Relaxed surfaces of PdLa5Te4 (I4/m)

Miller indices refer to the conventional cell with roughly a = 10.1 Å, c = 6.4 Å. A slab's termination, or an adsorbate's site, needn't be the most stable one. Unless it was free, the lattice is the bulk crystal's, which may come from another functional.

A (001) slab (20 La, 4 Pd and 16 Te atoms), relaxed in r2SCAN:
40
Lattice="10.1134 0 0 0 10.1134 0 0 0 25.3982" pbc="T T F"
Te 4.127 1.971 7.671
Te 8.142 4.127 7.671
Te 1.971 5.987 7.671
Te 5.987 8.142 7.671
La 7.285 0.992 8.008
La 0.992 2.829 8.008
La 9.122 7.285 8.008
La 2.829 9.122 8.008
Pd 0 0 8.223
La 5.057 5.057 8.3
La 4.064 2.141 11.029
La 7.972 4.064 11.029
La 2.141 6.049 11.029
La 6.049 7.972 11.029
Te 7.039 0.945 11.135
Te 0.945 3.074 11.135
Pd 5.057 5.057 11.077
Te 9.169 7.039 11.135
Te 3.074 9.169 11.135
La 0 0 11.275
La 5.057 5.057 14.123
Pd 0 0 14.321
Te 4.112 1.983 14.263
Te 8.131 4.112 14.263
Te 1.983 6.001 14.263
Te 6.001 8.131 14.263
La 7.198 0.993 14.369
La 0.993 2.915 14.369
La 9.121 7.198 14.369
La 2.915 9.121 14.369
La 0 0 17.099
Pd 5.057 5.057 17.175
La 4.065 2.228 17.39
La 7.886 4.065 17.39
La 2.228 6.048 17.39
La 6.048 7.886 17.39
Te 7.028 0.93 17.728
Te 0.93 3.086 17.728
Te 9.184 7.028 17.728
Te 3.086 9.184 17.728

A (001) slab with La10Te8 beyond the crystal's formula (20 La, 2 Pd and 16 Te atoms), relaxed in r2SCAN:
38
Lattice="10.1134 0 0 0 10.1134 0 0 0 25.3982" pbc="T T F"
Te 4.032 1.991 7.629
Te 8.122 4.032 7.629
Te 1.991 6.082 7.629
Te 6.082 8.122 7.629
La 7.052 1.049 8.088
La 1.049 3.061 8.088
La 9.065 7.052 8.088
La 3.061 9.065 8.088
La 5.057 5.057 8.287
La 4.058 2.164 11.002
La 7.949 4.058 11.002
La 2.164 6.055 11.002
La 6.055 7.949 11.002
Pd 5.057 5.057 11.128
La 0 0 11.24
Te 7.044 0.929 11.18
Te 0.929 3.07 11.18
Te 9.185 7.044 11.18
Te 3.07 9.185 11.18
Te 4.128 1.987 14.219
Te 8.126 4.128 14.219
La 5.057 5.057 14.158
Te 1.987 5.985 14.219
Te 5.985 8.126 14.219
Pd 0 0 14.27
La 7.221 0.999 14.396
La 0.999 2.893 14.396
La 9.115 7.221 14.396
La 2.893 9.115 14.396
La 0 0 17.111
La 4.008 1.996 17.31
La 8.118 4.008 17.31
La 1.996 6.105 17.31
La 6.105 8.118 17.31
Te 7.048 1.025 17.769
Te 1.025 3.066 17.769
Te 9.088 7.048 17.769
Te 3.066 9.088 17.769

A (001) slab with La4Te6 beyond the crystal's formula (34 La, 6 Pd and 30 Te atoms), relaxed in r2SCAN:
70
Lattice="10.1134 0 0 0 20.2268 0 0 0 28.6509" pbc="T T F"
Te 7.905 3.842 7.649
Te 2.15 6.133 7.571
Te 6.56 8.155 7.654
La 5.144 5.371 7.882
La 9.226 6.577 7.862
La 2.401 5.989 10.825
Te 0.895 3.03 10.928
La 7.701 3.991 10.909
Pd 5.039 5.039 10.857
La 6.112 8.075 10.882
Te 3.033 19.206 10.942
Te 6.981 0.794 10.985
Te 9.253 7.011 10.974
Te 3.089 9.273 10.975
Te 7.073 11.172 11
Te 0.938 13.204 11.028
Te 9.166 17.148 11.034
La 3.992 2.082 11.096
La 4.093 12.406 11.326
La 5.997 17.907 11.288
La 7.94 14.213 11.372
La 2.164 16.142 11.363
Pd 5.051 15.163 11.544
La 0.026 10.164 11.645
La 10.084 20.212 11.629
Te 8.12 4.08 14.132
La 5.064 5.063 14.106
Te 1.993 6.019 14.106
Te 4.09 1.992 14.234
La 0.987 2.948 14.248
Te 6.015 8.127 14.159
Pd 0 0 14.325
La 7.158 0.994 14.323
La 9.115 7.144 14.281
La 2.944 9.126 14.294
Pd 0 10.113 14.325
La 2.955 19.232 14.328
La 7.169 11.101 14.357
La 0.998 13.083 14.37
La 9.126 17.279 14.402
Te 6.023 18.235 14.417
Te 4.099 12.1 14.492
Te 8.121 14.208 14.545
La 5.049 15.164 14.545
Te 1.994 16.146 14.519
La 0.029 0.014 17.021
La 10.088 10.063 17.006
Pd 5.062 5.063 17.107
La 7.949 4.084 17.288
La 2.173 6.014 17.278
La 6.021 7.821 17.325
La 4.117 2.319 17.363
Te 0.947 3.079 17.617
Te 9.175 7.022 17.623
La 6.121 18.145 17.554
Te 7.081 1.021 17.709
Te 3.04 9.055 17.651
Te 7.025 10.954 17.676
Te 0.86 13.216 17.677
La 2.413 16.236 17.742
Te 9.219 17.197 17.723
Te 3.133 19.433 17.666
La 4.002 12.152 17.769
La 7.712 14.238 17.825
Pd 5.075 15.188 17.794
La 0.887 13.65 20.789
La 4.97 14.856 20.769
Te 3.554 12.072 20.997
Te 2.208 16.385 21.002
Te 7.964 14.094 21.08
